Relaxed structures from a DFT study of MeOH adsorbed on bare Ni(111)

They can include metastable forms and reference structures, such as a clean host or a free molecule. Learned potentials proposed many of the starting structures, and made any amorphous part.

A slab (CH4Ni64O, net moment 50.2 μB), relaxed in r2SCAN+rVV10 with the first 32 atoms held:
70
Lattice="9.8011 0 0 -4.9006 8.488 0 0 0 23" pbc="T T F"
Ni 0 1.415 5
Ni 2.45 1.415 5
Ni 4.901 1.415 5
Ni 7.351 1.415 5
Ni -1.225 3.537 5
Ni 1.225 3.537 5
Ni 3.675 3.537 5
Ni 6.126 3.537 5
Ni -2.45 5.659 5
Ni 0 5.659 5
Ni 2.45 5.659 5
Ni 4.901 5.659 5
Ni -3.675 7.781 5
Ni -1.225 7.781 5
Ni 1.225 7.781 5
Ni 3.675 7.781 5
Ni 1.225 0.707 7.001
Ni 3.675 0.707 7.001
Ni 6.126 0.707 7.001
Ni 8.576 0.707 7.001
Ni 0 2.829 7.001
Ni 2.45 2.829 7.001
Ni 4.901 2.829 7.001
Ni 7.351 2.829 7.001
Ni -1.225 4.951 7.001
Ni 1.225 4.951 7.001
Ni 3.675 4.951 7.001
Ni 6.126 4.951 7.001
Ni -2.45 7.073 7.001
Ni 0 7.073 7.001
Ni 2.45 7.073 7.001
Ni 4.901 7.073 7.001
Ni -1.215 2.114 8.985
Ni 1.237 2.114 8.991
Ni 3.688 2.114 8.99
Ni 6.14 2.114 8.983
Ni -2.437 4.246 9.012
Ni 0.01 4.237 8.988
Ni 2.463 4.236 8.992
Ni 4.915 4.237 8.989
Ni -3.653 6.354 9.014
Ni -1.222 6.352 9.014
Ni 1.236 6.36 8.986
Ni 3.69 6.359 8.99
Ni -4.888 8.479 8.989
Ni -2.437 8.479 8.989
Ni 0.013 8.479 8.986
Ni 2.464 8.482 8.99
Ni 0.019 1.405 10.978
Ni 2.47 1.407 10.978
Ni 4.921 1.403 10.976
Ni 7.371 1.403 10.976
Ni -1.195 3.509 10.961
Ni 1.247 3.524 10.978
Ni 3.693 3.523 10.977
Ni 6.134 3.505 10.955
Ni 0.04 5.644 10.962
Ni 2.47 5.647 10.977
Ni 4.903 5.644 10.97
Ni -3.662 7.788 10.968
Ni -1.197 7.788 10.961
Ni 1.246 7.77 10.973
Ni 3.694 7.77 10.975
Ni -2.429 5.649 11.104
O -2.514 5.559 13.183
H -2.505 4.609 13.364
H -0.512 5.83 13.75
H -1.562 7.267 13.749
C -1.51 6.206 13.99
H -1.738 6.052 15.046

A slab (CH4Ni64O, net moment 50.2 μB), relaxed in r2SCAN+rVV10 with the first 32 atoms held:
70
Lattice="9.8011 0 0 -4.9006 8.488 0 0 0 23" pbc="T T F"
Ni 0 1.415 5
Ni 2.45 1.415 5
Ni 4.901 1.415 5
Ni 7.351 1.415 5
Ni -1.225 3.537 5
Ni 1.225 3.537 5
Ni 3.675 3.537 5
Ni 6.126 3.537 5
Ni -2.45 5.659 5
Ni 0 5.659 5
Ni 2.45 5.659 5
Ni 4.901 5.659 5
Ni -3.675 7.781 5
Ni -1.225 7.781 5
Ni 1.225 7.781 5
Ni 3.675 7.781 5
Ni 1.225 0.707 7.001
Ni 3.675 0.707 7.001
Ni 6.126 0.707 7.001
Ni 8.576 0.707 7.001
Ni 0 2.829 7.001
Ni 2.45 2.829 7.001
Ni 4.901 2.829 7.001
Ni 7.351 2.829 7.001
Ni -1.225 4.951 7.001
Ni 1.225 4.951 7.001
Ni 3.675 4.951 7.001
Ni 6.126 4.951 7.001
Ni -2.45 7.073 7.001
Ni 0 7.073 7.001
Ni 2.45 7.073 7.001
Ni 4.901 7.073 7.001
Ni -1.213 2.112 8.989
Ni 1.237 2.115 8.991
Ni 3.688 2.113 8.99
Ni 6.139 2.112 8.991
Ni -2.438 4.236 8.99
Ni 0.015 4.237 8.986
Ni 2.461 4.237 8.985
Ni 4.913 4.237 8.992
Ni -3.663 6.358 8.991
Ni -1.211 6.359 8.988
Ni 1.239 6.369 9.013
Ni 3.686 6.359 8.986
Ni -4.889 8.483 8.983
Ni -2.437 8.481 8.988
Ni 0.023 8.474 9.014
Ni 2.455 8.474 9.013
Ni 0.021 1.403 10.975
Ni 2.469 1.404 10.976
Ni 4.911 1.42 10.968
Ni 7.379 1.418 10.97
Ni -1.204 3.525 10.977
Ni 1.246 3.525 10.975
Ni 3.695 3.526 10.978
Ni 6.145 3.529 10.977
Ni -2.434 5.645 10.975
Ni 0.01 5.631 10.961
Ni 2.483 5.632 10.96
Ni 4.922 5.646 10.979
Ni -3.655 7.769 10.976
Ni -1.225 7.768 10.962
Ni 3.718 7.765 10.956
Ni 1.242 7.768 11.104
O 1.364 7.79 13.182
H 2.166 7.278 13.361
H 0.073 6.237 13.752
H -0.586 7.891 13.755
C 0.286 7.282 13.993
H 0.541 7.393 15.048

A slab (CH4Ni64O, net moment 50.2 μB), relaxed in r2SCAN+rVV10 with the first 32 atoms held:
70
Lattice="9.8011 0 0 -4.9006 8.488 0 0 0 23" pbc="T T F"
Ni 0 1.415 5
Ni 2.45 1.415 5
Ni 4.901 1.415 5
Ni 7.351 1.415 5
Ni -1.225 3.537 5
Ni 1.225 3.537 5
Ni 3.675 3.537 5
Ni 6.126 3.537 5
Ni -2.45 5.659 5
Ni 0 5.659 5
Ni 2.45 5.659 5
Ni 4.901 5.659 5
Ni -3.675 7.781 5
Ni -1.225 7.781 5
Ni 1.225 7.781 5
Ni 3.675 7.781 5
Ni 1.225 0.707 7.001
Ni 3.675 0.707 7.001
Ni 6.126 0.707 7.001
Ni 8.576 0.707 7.001
Ni 0 2.829 7.001
Ni 2.45 2.829 7.001
Ni 4.901 2.829 7.001
Ni 7.351 2.829 7.001
Ni -1.225 4.951 7.001
Ni 1.225 4.951 7.001
Ni 3.675 4.951 7.001
Ni 6.126 4.951 7.001
Ni -2.45 7.073 7.001
Ni 0 7.073 7.001
Ni 2.45 7.073 7.001
Ni 4.901 7.073 7.001
Ni -1.212 2.114 8.99
Ni 1.237 2.113 8.986
Ni 3.688 2.113 8.988
Ni 6.139 2.113 8.987
Ni -2.436 4.236 8.983
Ni 0.01 4.237 8.989
Ni 2.462 4.236 8.991
Ni 4.913 4.237 8.991
Ni -3.661 6.359 8.986
Ni -1.213 6.369 9.013
Ni 1.235 6.359 8.992
Ni 3.688 6.359 8.992
Ni -4.887 8.481 8.986
Ni -2.429 8.475 9.012
Ni 0.002 8.474 9.015
Ni 2.462 8.481 8.989
Ni 0.019 1.402 10.975
Ni 2.462 1.42 10.961
Ni 4.929 1.421 10.961
Ni 7.372 1.404 10.976
Ni -1.207 3.524 10.975
Ni 1.245 3.524 10.977
Ni 3.695 3.529 10.975
Ni 6.145 3.525 10.977
Ni -2.446 5.629 10.955
Ni 0.028 5.632 10.97
Ni 2.474 5.645 10.977
Ni 4.919 5.647 10.979
Ni -3.675 7.765 10.961
Ni 1.264 7.769 10.969
Ni 3.696 7.769 10.978
Ni -1.205 7.771 11.105
O -1.234 7.653 13.184
H -2.034 7.137 13.362
H 2.792 0.989 13.74
H 4.569 0.896 13.758
C 3.651 0.359 13.99
H 3.635 0.085 15.046

A slab (CH4Ni64O, net moment 50.2 μB), relaxed in r2SCAN+rVV10 with the first 32 atoms held:
70
Lattice="9.8011 0 0 -4.9006 8.488 0 0 0 23" pbc="T T F"
Ni 0 1.415 5
Ni 2.45 1.415 5
Ni 4.901 1.415 5
Ni 7.351 1.415 5
Ni -1.225 3.537 5
Ni 1.225 3.537 5
Ni 3.675 3.537 5
Ni 6.126 3.537 5
Ni -2.45 5.659 5
Ni 0 5.659 5
Ni 2.45 5.659 5
Ni 4.901 5.659 5
Ni -3.675 7.781 5
Ni -1.225 7.781 5
Ni 1.225 7.781 5
Ni 3.675 7.781 5
Ni 1.225 0.707 7.001
Ni 3.675 0.707 7.001
Ni 6.126 0.707 7.001
Ni 8.576 0.707 7.001
Ni 0 2.829 7.001
Ni 2.45 2.829 7.001
Ni 4.901 2.829 7.001
Ni 7.351 2.829 7.001
Ni -1.225 4.951 7.001
Ni 1.225 4.951 7.001
Ni 3.675 4.951 7.001
Ni 6.126 4.951 7.001
Ni -2.45 7.073 7.001
Ni 0 7.073 7.001
Ni 2.45 7.073 7.001
Ni 4.901 7.073 7.001
Ni -1.213 2.113 8.986
Ni 1.237 2.112 8.988
Ni 3.689 2.112 8.986
Ni 6.14 2.114 8.99
Ni -2.439 4.237 8.989
Ni 0.013 4.236 8.992
Ni 2.462 4.237 8.992
Ni 4.915 4.238 8.989
Ni -3.662 6.369 9.015
Ni -1.214 6.359 8.989
Ni 1.238 6.359 8.991
Ni 3.69 6.359 8.988
Ni -4.88 8.475 9.011
Ni -2.447 8.474 9.014
Ni 0.012 8.482 8.986
Ni 2.463 8.482 8.983
Ni 0.011 1.419 10.962
Ni 2.478 1.421 10.961
Ni 4.922 1.404 10.973
Ni 7.371 1.402 10.976
Ni -1.204 3.523 10.978
Ni 1.245 3.526 10.978
Ni 3.695 3.524 10.978
Ni 6.145 3.523 10.975
Ni -2.418 5.631 10.968
Ni 0.024 5.645 10.978
Ni 2.468 5.646 10.978
Ni 4.909 5.633 10.969
Ni -1.184 7.767 10.962
Ni 1.246 7.769 10.976
Ni 3.673 7.768 10.955
Ni -3.653 7.769 11.103
O -3.771 7.733 13.182
H -4.615 8.171 13.361
H 2.278 0.907 13.746
H -1.819 7.808 13.755
C -2.742 8.336 13.991
H -2.986 8.208 15.046

A slab (CH4Ni64O, net moment 39.7 μB), relaxed in rev-vdW-DF2 with the first 32 atoms held:
70
Lattice="9.8913 0 0 -4.9457 8.5661 0 0 0 23.2116" pbc="T T F"
Ni 0 1.428 5.046
Ni 2.472 1.428 5.046
Ni 4.946 1.428 5.046
Ni 7.419 1.428 5.046
Ni -1.236 3.57 5.046
Ni 1.236 3.57 5.046
Ni 3.709 3.57 5.046
Ni 6.182 3.57 5.046
Ni -2.473 5.711 5.046
Ni 0 5.711 5.046
Ni 2.473 5.711 5.046
Ni 4.946 5.711 5.046
Ni -3.709 7.853 5.046
Ni -1.236 7.853 5.046
Ni 1.236 7.853 5.046
Ni 3.709 7.853 5.046
Ni 1.236 0.714 7.065
Ni 3.709 0.714 7.065
Ni 6.182 0.714 7.065
Ni 8.655 0.714 7.065
Ni 0 2.855 7.065
Ni 2.472 2.855 7.065
Ni 4.946 2.855 7.065
Ni 7.419 2.855 7.065
Ni -1.236 4.997 7.065
Ni 1.236 4.997 7.065
Ni 3.709 4.997 7.065
Ni 6.182 4.997 7.065
Ni -2.473 7.138 7.065
Ni 0 7.138 7.065
Ni 2.473 7.138 7.065
Ni 4.946 7.138 7.065
Ni 0.004 0 9.07
Ni 2.477 -0.001 9.073
Ni -1.232 2.137 9.075
Ni 1.24 2.139 9.077
Ni 3.713 2.137 9.075
Ni 6.186 2.138 9.076
Ni -2.469 4.28 9.078
Ni 0.006 4.28 9.072
Ni 2.475 4.28 9.073
Ni 4.949 4.281 9.079
Ni -3.706 6.422 9.078
Ni -1.233 6.422 9.072
Ni 1.241 6.434 9.099
Ni 3.713 6.422 9.072
Ni 0.015 8.557 9.103
Ni 2.467 8.558 9.099
Ni 0.004 1.425 11.075
Ni 2.474 1.426 11.076
Ni 4.94 1.442 11.067
Ni 7.428 1.44 11.065
Ni -1.232 3.567 11.076
Ni 1.239 3.567 11.075
Ni 3.71 3.568 11.076
Ni 6.185 3.571 11.075
Ni -2.473 5.707 11.075
Ni -0.008 5.694 11.057
Ni 2.489 5.695 11.062
Ni 4.95 5.708 11.079
Ni -1.254 7.848 11.06
Ni 3.735 7.845 11.056
Ni -3.707 7.851 11.076
Ni 1.234 7.85 11.2
O 1.381 7.878 13.294
H 2.24 7.436 13.448
H 0.244 6.203 13.895
H -0.566 7.802 13.925
C 0.369 7.27 14.136
H 0.648 7.401 15.191

A slab (CH4Ni64O, net moment 39.7 μB), relaxed in vdW-DF2 with the first 32 atoms held:
70
Lattice="10.2343 0 0 -5.1172 8.8632 0 0 0 24.0166" pbc="T T F"
Ni 0 1.478 5.221
Ni 2.558 1.478 5.221
Ni 5.118 1.478 5.221
Ni 7.676 1.478 5.221
Ni -1.279 3.693 5.221
Ni 1.279 3.693 5.221
Ni 3.837 3.693 5.221
Ni 6.397 3.693 5.221
Ni -2.558 5.909 5.221
Ni 0 5.909 5.221
Ni 2.558 5.909 5.221
Ni 5.118 5.909 5.221
Ni -3.837 8.125 5.221
Ni -1.279 8.125 5.221
Ni 1.279 8.125 5.221
Ni 3.837 8.125 5.221
Ni 1.279 0.738 7.31
Ni 3.837 0.738 7.31
Ni 6.397 0.738 7.31
Ni 8.955 0.738 7.31
Ni 0 2.954 7.31
Ni 2.558 2.954 7.31
Ni 5.118 2.954 7.31
Ni 7.676 2.954 7.31
Ni -1.279 5.17 7.31
Ni 1.279 5.17 7.31
Ni 3.837 5.17 7.31
Ni 6.397 5.17 7.31
Ni -2.558 7.386 7.31
Ni 0 7.386 7.31
Ni 2.558 7.386 7.31
Ni 5.118 7.386 7.31
Ni -0.001 0.002 9.383
Ni 2.559 0.002 9.386
Ni 1.279 2.216 9.39
Ni 3.837 2.214 9.388
Ni 6.396 2.214 9.388
Ni 8.955 2.213 9.387
Ni -2.558 4.431 9.391
Ni 0.002 4.431 9.385
Ni 2.556 4.432 9.386
Ni 5.116 4.432 9.392
Ni -3.839 6.648 9.392
Ni -1.28 6.648 9.385
Ni 3.836 6.648 9.385
Ni 1.279 6.662 9.419
Ni 0.012 8.856 9.423
Ni 2.547 8.856 9.419
Ni 5.103 1.498 11.449
Ni 7.682 1.497 11.446
Ni -0.016 5.893 11.439
Ni 2.569 5.894 11.446
Ni -1.307 8.123 11.443
Ni 3.86 8.121 11.441
Ni -0.002 1.478 11.459
Ni 2.553 1.48 11.46
Ni -1.281 3.694 11.46
Ni 1.276 3.694 11.458
Ni 3.833 3.696 11.461
Ni 6.393 3.699 11.46
Ni -2.566 5.908 11.459
Ni 5.116 5.909 11.463
Ni -3.842 8.127 11.46
Ni 1.27 8.125 11.607
O 1.405 8.206 13.811
H 2.307 7.896 14.007
H 0.463 6.437 14.506
H -0.522 7.922 14.472
C 0.458 7.511 14.701
H 0.722 7.719 15.738

A slab (CH4Ni64O, net moment 41.9 μB), relaxed in RPBE with the first 32 atoms held:
70
Lattice="10.0491 0 0 -5.0245 8.7028 0 0 0 23.5819" pbc="T T F"
Ni 0 1.451 5.126
Ni 2.512 1.451 5.126
Ni 5.025 1.451 5.126
Ni 7.537 1.451 5.126
Ni -1.256 3.627 5.126
Ni 1.256 3.627 5.126
Ni 3.768 3.627 5.126
Ni 6.281 3.627 5.126
Ni -2.512 5.802 5.126
Ni 0 5.802 5.126
Ni 2.512 5.802 5.126
Ni 5.025 5.802 5.126
Ni -3.768 7.978 5.126
Ni -1.256 7.978 5.126
Ni 1.256 7.978 5.126
Ni 3.768 7.978 5.126
Ni 1.256 0.725 7.178
Ni 3.768 0.725 7.178
Ni 6.281 0.725 7.178
Ni 8.793 0.725 7.178
Ni 0 2.901 7.178
Ni 2.512 2.901 7.178
Ni 5.025 2.901 7.178
Ni 7.537 2.901 7.178
Ni -1.256 5.076 7.178
Ni 1.256 5.076 7.178
Ni 3.768 5.076 7.178
Ni 6.281 5.076 7.178
Ni -2.512 7.252 7.178
Ni 0 7.252 7.178
Ni 2.512 7.252 7.178
Ni 5.025 7.252 7.178
Ni -1.25 2.17 9.217
Ni 1.262 2.172 9.218
Ni 3.775 2.17 9.217
Ni 6.287 2.171 9.217
Ni -2.506 4.347 9.219
Ni 0.008 4.347 9.214
Ni 2.517 4.348 9.214
Ni 5.03 4.348 9.22
Ni -3.763 6.523 9.22
Ni -1.25 6.523 9.215
Ni 1.263 6.535 9.243
Ni 3.774 6.523 9.214
Ni -5.018 8.701 9.213
Ni -2.505 8.7 9.215
Ni 0.017 8.693 9.246
Ni 2.509 8.693 9.243
Ni 0.01 1.445 11.242
Ni 2.519 1.446 11.243
Ni 5.025 1.461 11.235
Ni 7.551 1.459 11.235
Ni -1.247 3.621 11.243
Ni 1.265 3.621 11.242
Ni 3.775 3.622 11.244
Ni 6.288 3.625 11.243
Ni -2.507 5.795 11.243
Ni -0.002 5.784 11.23
Ni 2.532 5.784 11.232
Ni 5.034 5.796 11.247
Ni -3.761 7.973 11.244
Ni -1.266 7.97 11.231
Ni 3.797 7.967 11.225
Ni 1.259 7.971 11.378
O 1.464 8.027 13.666
H 2.287 7.516 13.765
H 0.26 6.459 14.431
H -0.417 8.116 14.482
C 0.491 7.519 14.618
H 0.868 7.65 15.644
